Relaxed structures from a DFT study of one Fe atom on free-standing pristine monolayer 1H-TaS2

They can include metastable forms and reference structures, such as a clean host or a free molecule. Learned potentials proposed many of the starting structures, and made any amorphous part.

A slab (FeS32Ta16, net moment 3 μB), relaxed in rev-vdW-DF2:
49
Lattice="13.3021 0 0 -6.6511 11.52 0 0 0 17" pbc="T T F"
S 8.312 6.681 6.647
S 4.979 0.926 6.746
S 8.307 0.925 6.742
S 11.649 0.926 6.745
S 6.645 3.788 6.695
S 9.975 3.79 6.706
S -1.654 6.688 6.706
S 1.662 6.67 6.745
S 4.97 6.686 6.704
S -3.318 9.573 6.695
S -0.007 9.565 6.741
S 3.327 9.56 6.73
S 6.637 9.574 6.703
S 1.658 0.947 6.825
S 0.02 3.79 6.814
S 3.3 3.792 6.824
Ta 8.305 4.806 8.245
Ta -3.371 7.626 8.245
Ta 6.688 7.62 8.244
Ta 6.631 1.901 8.297
Ta 9.995 1.889 8.295
Ta -1.705 4.785 8.272
Ta 5.046 4.784 8.272
Ta 0.003 7.621 8.295
Ta 3.325 7.627 8.294
Ta -4.98 10.457 8.272
Ta -1.689 10.528 8.297
Ta 1.676 10.512 8.295
Ta 5 10.528 8.295
Ta -0.041 1.867 8.365
Ta 3.367 1.858 8.364
Ta 1.655 4.803 8.365
S 8.308 0.926 9.846
S 6.69 3.817 9.841
S 9.932 3.817 9.829
S -1.699 6.711 9.829
S 5.016 6.709 9.831
S 8.312 6.682 9.839
S -3.32 9.519 9.841
S 6.64 9.522 9.832
S -0.007 9.563 9.846
S 5.021 0.902 9.9
S 11.606 0.902 9.898
S 1.662 6.719 9.899
S 3.329 9.559 9.856
S 1.66 0.732 9.96
S -0.169 3.898 9.97
S 3.487 3.898 9.962
Fe 1.661 2.841 10.353

A slab (FeS32Ta16), relaxed in rev-vdW-DF2:
49
Lattice="13.3021 0 0 -6.6511 11.52 0 0 0 17" pbc="T T F"
S 11.722 1.338 6.421
S 3.04 9.337 6.414
S 8.205 1.021 6.635
S 9.952 3.939 6.755
S -0.098 9.573 6.757
S 4.912 0.967 6.856
S 3.33 3.837 6.877
S 0.043 3.895 6.858
S 6.607 3.9 6.857
S -1.681 6.731 6.889
S 1.632 6.654 6.85
S 5.098 6.778 6.949
S 1.67 0.839 6.954
S 8.264 6.782 7.004
S -3.402 9.612 7.008
S 6.546 9.664 7.326
Ta 4.396 10.899 7.429
Ta 9.867 1.941 8.209
Ta 1.592 10.643 8.21
Ta 6.654 1.915 8.341
Ta 3.326 7.631 8.346
Ta 0.04 1.941 8.356
Ta 8.348 4.745 8.417
Ta -1.685 4.767 8.403
Ta 0.02 7.713 8.402
Ta -1.595 10.561 8.421
Ta 3.318 1.945 8.462
Ta 1.698 4.784 8.463
Ta 4.962 4.796 8.461
Ta -3.286 7.654 8.52
Ta 6.703 7.658 8.721
Ta -4.941 10.528 8.721
Fe 5.608 10.243 9.444
S 11.588 0.86 9.638
S 3.414 9.697 9.622
S 8.313 0.96 9.848
S 10.006 3.732 9.935
S 0.112 9.626 9.936
S 5.01 0.979 9.962
S -0.013 3.816 9.969
S 3.333 3.836 10.047
S 6.646 3.812 9.958
S -1.57 6.668 9.995
S 1.681 6.747 9.969
S 1.634 1.029 10.077
S 8.427 6.568 10.088
S 4.914 6.716 10.072
S -3.138 9.575 10.088
S 7.155 9.298 10.586

A slab (FeS32Ta16, net moment 2 μB), relaxed in rev-vdW-DF2:
49
Lattice="13.3021 0 0 -6.6511 11.52 0 0 0 17" pbc="T T F"
S -0.005 4.018 6.828
S -3.172 9.511 6.825
S 3.169 9.515 6.828
S 4.968 0.965 6.923
S 8.332 0.973 6.94
S 3.313 3.82 6.938
S 6.652 3.84 6.949
S 9.974 3.818 6.94
S -1.647 6.732 6.909
S 1.646 6.73 6.898
S 4.999 6.74 6.938
S 8.299 6.735 6.924
S -0.003 9.58 6.909
S 1.553 0.897 7.012
S 11.757 0.892 7.005
S 6.651 9.726 7.012
Ta 3.309 1.906 8.5
Ta 6.625 1.913 8.5
Ta 10.008 1.902 8.5
Ta -0.01 2.388 8.5
Ta 4.984 4.802 8.5
Ta 8.307 4.826 8.5
Ta -1.725 4.862 8.5
Ta 1.718 4.875 8.5
Ta -3.307 7.59 8.5
Ta 3.288 7.595 8.5
Ta 0.002 7.678 8.5
Ta 6.654 7.701 8.5
Ta -4.579 10.324 8.5
Ta 4.579 10.334 8.5
Ta -1.576 10.589 8.5
Ta 1.578 10.583 8.5
Fe -6.649 11.519 8.5
S 1.553 0.897 9.988
S 11.757 0.892 9.994
S 6.651 9.726 9.988
S 4.968 0.965 10.076
S 8.332 0.973 10.06
S 3.313 3.82 10.062
S 6.652 3.84 10.051
S 9.974 3.818 10.06
S -1.647 6.732 10.091
S 1.646 6.73 10.101
S 4.999 6.74 10.062
S 8.299 6.735 10.076
S -0.003 9.58 10.091
S -0.005 4.018 10.172
S -3.172 9.511 10.175
S 3.169 9.515 10.172

A slab (FeS32Ta16, net moment 2 μB), relaxed in rev-vdW-DF2:
49
Lattice="13.3021 0 0 -6.6511 11.52 0 0 0 17" pbc="T T F"
S 1.767 0.88 6.759
S 11.527 0.883 6.754
S 4.981 0.969 6.8
S 8.316 0.968 6.804
S 6.651 3.827 6.786
S 10.009 3.802 6.849
S -0.006 3.945 6.754
S -1.686 6.684 6.804
S 1.682 6.681 6.8
S 4.989 6.7 6.789
S 8.307 6.697 6.786
S -3.354 9.572 6.8
S -0.006 9.583 6.837
S 3.352 9.573 6.8
S 3.289 3.8 6.851
S 6.65 9.622 6.85
Fe -0.004 1.902 7.456
Ta 6.646 1.915 8.349
Ta -3.341 7.657 8.349
Ta 3.333 7.656 8.348
Ta 3.3 1.85 8.403
Ta 9.998 1.851 8.403
Ta -1.609 4.785 8.403
Ta 1.603 4.782 8.401
Ta 5.002 4.787 8.36
Ta 8.299 4.789 8.36
Ta 0.004 7.598 8.357
Ta 6.652 7.645 8.359
Ta -4.958 10.588 8.403
Ta -1.723 10.575 8.358
Ta 1.719 10.568 8.357
Ta 4.957 10.591 8.401
Ta -0.003 1.902 9.614
S 5.028 0.954 9.928
S 8.269 0.953 9.923
S 3.322 3.82 9.93
S 6.65 3.825 9.927
S 9.976 3.821 9.933
S -1.697 6.732 9.923
S 1.694 6.729 9.926
S 4.987 6.701 9.922
S 8.309 6.699 9.927
S -3.318 9.539 9.928
S 3.317 9.539 9.925
S -0.005 9.583 9.866
S 6.65 9.584 9.929
S 1.944 0.778 10.245
S 11.35 0.778 10.246
S -0.004 4.152 10.246

A slab (FeS32Ta16, net moment 2 μB), relaxed in rev-vdW-DF2:
49
Lattice="13.3021 0 0 -6.6511 11.52 0 0 0 17" pbc="T T F"
S 1.682 0.97 6.384
S 5.017 0.976 6.395
S 8.325 0.97 6.396
S 11.663 0.989 6.408
S 0.023 3.841 6.385
S 3.353 3.84 6.418
S 6.666 3.832 6.394
S 9.988 3.848 6.424
S -1.657 6.732 6.407
S 1.688 6.723 6.386
S 5.004 6.723 6.385
S 8.336 6.724 6.39
S -3.304 9.602 6.388
S 0.013 9.61 6.424
S 3.326 9.589 6.407
S 6.683 9.598 6.443
Ta 4.981 10.58 7.911
Ta 0.053 1.931 7.957
Ta 3.353 1.898 7.967
Ta 6.666 1.929 7.973
Ta 9.977 1.9 7.967
Ta -1.61 4.799 7.962
Ta 1.676 4.807 7.959
Ta 5.036 4.81 7.967
Ta 8.293 4.814 7.967
Ta 6.66 7.626 7.963
Ta -3.332 7.701 7.963
Ta 0.04 7.659 7.962
Ta 3.357 7.655 7.957
Ta -4.922 10.603 7.962
Ta -1.673 10.594 7.966
Ta 1.695 10.593 7.966
S 1.68 0.971 9.544
S 5.012 0.975 9.545
S 8.325 0.969 9.548
S 0.029 3.845 9.534
S 3.35 3.842 9.512
S 6.663 3.836 9.547
S 9.988 3.856 9.508
S -1.656 6.732 9.52
S 1.687 6.716 9.533
S 5.001 6.723 9.544
S 8.337 6.721 9.54
S -3.302 9.604 9.541
S 0.006 9.607 9.507
S 6.694 9.593 9.534
S 11.675 1.02 9.566
S 3.303 9.563 9.567
Fe 5.01 10.563 10.616

A slab (FeS32Ta16, net moment 3 μB), relaxed in rev-vdW-DF2:
49
Lattice="13.3021 0 0 -6.6511 11.52 0 0 0 17" pbc="T T F"
S 6.635 3.823 6.647
S 4.969 0.933 6.696
S 8.298 0.934 6.703
S -0.014 3.812 6.745
S 3.295 3.829 6.706
S 9.973 3.831 6.708
S -1.683 6.709 6.738
S 1.652 6.705 6.73
S 4.961 6.717 6.701
S 8.309 6.717 6.695
S -3.348 9.589 6.746
S -0.018 9.589 6.744
S 3.321 9.59 6.746
S 1.624 0.936 6.821
S 11.647 0.933 6.815
S 6.635 9.61 6.827
Ta 6.631 1.948 8.245
Ta 5.015 4.767 8.244
Ta 8.253 4.77 8.244
Ta 3.368 1.923 8.272
Ta 9.919 1.925 8.271
Ta -1.671 4.769 8.294
Ta 1.648 4.772 8.293
Ta 6.643 7.596 8.271
Ta -3.363 7.671 8.296
Ta -0.003 7.653 8.294
Ta 3.327 7.67 8.295
Ta -1.697 10.565 8.297
Ta 1.671 10.557 8.296
Ta -0.018 1.946 8.365
Ta -4.957 10.525 8.364
Ta 4.934 10.531 8.365
S 5.014 0.961 9.842
S 8.257 0.961 9.833
S 6.636 3.824 9.839
S 3.34 3.852 9.829
S 9.928 3.854 9.825
S -1.684 6.707 9.848
S 4.964 6.665 9.835
S 8.307 6.663 9.84
S -0.018 9.588 9.844
S -0.014 3.863 9.897
S 1.654 6.703 9.855
S -3.306 9.564 9.9
S 3.279 9.565 9.898
S 1.811 1.042 9.964
S 11.459 1.043 9.969
S 6.637 9.396 9.957
Fe 6.636 11.505 10.353

A slab (FeS32Ta16, net moment 3 μB), relaxed in rev-vdW-DF2:
49
Lattice="13.3021 0 0 -6.6511 11.52 0 0 0 17" pbc="T T F"
Fe 13.3 0.002 6.646
S 1.825 1.056 7.038
S 11.471 1.057 7.03
S 6.648 9.412 7.04
S -0.001 3.878 7.101
S 1.666 6.718 7.144
S -3.293 9.581 7.099
S 3.292 9.581 7.101
S 5.027 0.976 7.159
S 8.27 0.976 7.17
S 6.649 3.841 7.159
S 3.354 3.868 7.169
S 9.94 3.87 7.171
S -1.671 6.722 7.152
S 4.978 6.681 7.168
S 8.319 6.679 7.159
S -0.006 9.605 7.154
Ta -0.006 1.962 8.635
Ta -4.946 10.536 8.636
Ta 4.948 10.545 8.635
Ta 3.384 1.943 8.728
Ta 9.933 1.944 8.729
Ta -1.661 4.781 8.704
Ta 1.662 4.786 8.705
Ta 6.659 7.616 8.728
Ta -3.352 7.687 8.703
Ta 0.011 7.672 8.705
Ta 3.338 7.687 8.705
Ta -1.684 10.579 8.703
Ta 1.682 10.569 8.704
Ta 6.642 1.966 8.755
Ta 5.028 4.779 8.756
Ta 8.268 4.785 8.755
S 11.659 0.949 10.184
S 1.638 0.951 10.176
S 6.646 9.626 10.175
S 4.982 0.947 10.304
S 8.311 0.949 10.295
S -0.001 3.829 10.254
S 3.308 3.846 10.295
S 9.985 3.848 10.293
S -1.67 6.723 10.259
S 1.664 6.72 10.268
S 4.974 6.733 10.296
S 8.322 6.731 10.304
S -3.335 9.605 10.254
S -0.007 9.604 10.257
S 3.334 9.606 10.254
S 6.65 3.84 10.354

A slab (FeS32Ta16, net moment 2 μB), relaxed in rev-vdW-DF2:
49
Lattice="13.3021 0 0 -6.6511 11.52 0 0 0 17" pbc="T T F"
S 1.677 0.979 6.391
S 4.99 0.993 6.416
S 8.325 0.979 6.379
S 11.642 1.004 6.424
S 3.343 3.849 6.403
S 0.013 3.86 6.423
S 6.646 3.854 6.426
S 9.99 3.853 6.391
S -1.64 6.74 6.4
S 1.67 6.739 6.406
S 5.001 6.736 6.384
S 8.319 6.736 6.406
S -3.312 9.623 6.426
S 0.016 9.614 6.394
S 3.315 9.609 6.444
S 6.681 9.601 6.413
Ta 5.022 10.581 7.913
Ta 0.05 1.921 7.971
Ta 3.321 1.942 7.978
Ta 6.688 1.912 7.975
Ta 9.94 1.946 7.965
Ta -1.673 4.819 7.967
Ta 1.707 4.817 7.972
Ta 4.978 4.835 7.975
Ta 8.34 4.8 7.965
Ta 3.365 7.644 7.969
Ta -3.305 7.673 7.966
Ta 0.017 7.708 7.969
Ta 6.642 7.668 7.965
Ta -4.98 10.611 7.969
Ta -1.613 10.593 7.97
Ta 1.633 10.626 7.969
S 4.993 0.991 9.534
S 0.014 3.866 9.518
S 3.343 3.852 9.549
S 6.651 3.855 9.519
S 9.984 3.857 9.542
S -1.643 6.739 9.538
S 1.669 6.737 9.535
S 8.322 6.729 9.525
S -3.305 9.62 9.512
S 0.012 9.616 9.546
S 3.309 9.608 9.543
S 1.679 0.978 9.56
S 8.328 0.98 9.565
S 11.636 1.025 9.558
S 5.004 6.736 9.56
S 6.705 9.581 9.568
Fe 4.996 10.579 10.621

A slab (FeS32Ta16, net moment 2 μB), relaxed in rev-vdW-DF2:
49
Lattice="13.3021 0 0 -6.6511 11.52 0 0 0 17" pbc="T T F"
Fe -0.012 1.903 6.379
S 1.706 0.915 7.43
S 11.588 0.933 7.447
S 3.32 3.819 7.439
S 9.966 3.82 7.435
S 4.986 6.697 7.449
S 6.644 9.578 7.439
S 4.986 0.947 7.479
S 8.303 0.944 7.455
S 6.636 3.834 7.475
S -0.02 3.854 7.453
S -1.673 6.701 7.454
S 1.653 6.706 7.47
S 8.289 6.699 7.47
S -3.334 9.572 7.484
S -0.004 9.575 7.462
S 3.31 9.576 7.476
Ta 3.325 1.934 9.033
Ta 6.67 1.905 9.033
Ta 9.931 1.942 9.033
Ta -1.731 4.792 9.032
Ta 1.706 4.776 9.03
Ta 4.956 4.79 9.024
Ta 8.335 4.767 9.025
Ta -3.327 7.626 9.031
Ta 3.339 7.641 9.027
Ta -0.021 7.652 9.031
Ta 6.625 7.674 9.022
Ta -5.026 10.523 9.032
Ta -1.652 10.536 9.034
Ta 5.011 10.508 9.029
Ta 1.649 10.559 9.032
Ta 0.004 1.887 9.087
S 1.676 0.93 10.588
S 4.978 0.947 10.587
S 8.309 0.94 10.609
S 11.604 0.935 10.568
S -0.016 3.845 10.561
S 3.319 3.821 10.613
S 6.634 3.837 10.577
S 9.966 3.821 10.621
S -1.668 6.699 10.607
S 1.652 6.704 10.587
S 4.987 6.698 10.598
S 8.286 6.701 10.58
S -3.34 9.577 10.579
S -0.003 9.574 10.599
S 3.314 9.579 10.581
S 6.642 9.578 10.61

A slab (FeS32Ta16), relaxed in rev-vdW-DF2:
49
Lattice="13.3021 0 0 -6.6511 11.52 0 0 0 17" pbc="T T F"
S 1.676 0.935 6.413
S 4.976 0.95 6.408
S 8.309 0.944 6.39
S 11.602 0.938 6.427
S -0.015 3.846 6.444
S 3.317 3.823 6.385
S 6.635 3.838 6.425
S 9.965 3.822 6.379
S -1.668 6.701 6.393
S 1.65 6.707 6.407
S 4.987 6.702 6.402
S 8.285 6.704 6.416
S -3.339 9.579 6.426
S -0.006 9.573 6.401
S 3.313 9.581 6.423
S 6.641 9.58 6.391
Ta -0.001 1.883 7.914
Ta 3.328 1.935 7.965
Ta 6.665 1.9 7.966
Ta 9.933 1.941 7.966
Ta -1.735 4.795 7.969
Ta 1.71 4.785 7.969
Ta 4.953 4.794 7.975
Ta 8.337 4.774 7.974
Ta -3.329 7.622 7.969
Ta 3.333 7.636 7.972
Ta -0.018 7.652 7.969
Ta 6.628 7.674 7.977
Ta -5.029 10.529 7.969
Ta -1.648 10.546 7.966
Ta 5.011 10.517 7.971
Ta 1.643 10.562 7.968
S 8.302 0.947 9.544
S 4.984 0.951 9.525
S 6.636 3.835 9.52
S -0.017 3.854 9.544
S -1.673 6.704 9.547
S 1.652 6.708 9.534
S 4.986 6.701 9.55
S 8.288 6.702 9.533
S -3.334 9.574 9.512
S -0.007 9.575 9.538
S 3.309 9.577 9.52
S 1.706 0.922 9.57
S 11.581 0.933 9.559
S 3.319 3.821 9.56
S 9.965 3.82 9.565
S 6.642 9.579 9.559
Fe -0.013 1.906 10.621

A slab (FeS32Ta16, net moment 2 μB), relaxed in rev-vdW-DF2:
49
Lattice="13.3021 0 0 -6.6511 11.52 0 0 0 17" pbc="T T F"
S 1.941 0.768 6.755
S 11.346 0.769 6.754
S -0.008 4.142 6.754
S 5.024 0.946 7.072
S 8.266 0.945 7.076
S 3.319 3.811 7.07
S 6.647 3.815 7.072
S 9.972 3.811 7.067
S -1.7 6.723 7.076
S 1.69 6.719 7.075
S 4.983 6.692 7.077
S 8.306 6.689 7.072
S -3.322 9.53 7.072
S 3.313 9.53 7.075
S -0.009 9.574 7.134
S 6.646 9.574 7.071
Ta -0.007 1.892 7.386
Ta 3.296 1.841 8.597
Ta 9.995 1.843 8.597
Ta -1.614 4.776 8.597
Ta 1.6 4.772 8.599
Ta 5 4.778 8.64
Ta 8.295 4.78 8.639
Ta 0 7.589 8.643
Ta 6.649 7.634 8.64
Ta -4.962 10.579 8.597
Ta -1.727 10.566 8.642
Ta 1.715 10.559 8.643
Ta 4.954 10.583 8.599
Ta 6.643 1.906 8.65
Ta -3.345 7.648 8.65
Ta 3.33 7.646 8.652
Fe -0.008 1.892 9.544
S 3.286 3.791 10.149
S 6.647 9.612 10.149
S 1.763 0.871 10.241
S 11.524 0.874 10.246
S 4.977 0.96 10.2
S 8.313 0.959 10.196
S 6.647 3.818 10.213
S 10.004 3.793 10.151
S -0.01 3.936 10.245
S -1.69 6.675 10.196
S 1.678 6.672 10.199
S 4.986 6.69 10.211
S 8.304 6.687 10.214
S -3.358 9.563 10.2
S -0.01 9.574 10.163
S 3.348 9.563 10.199
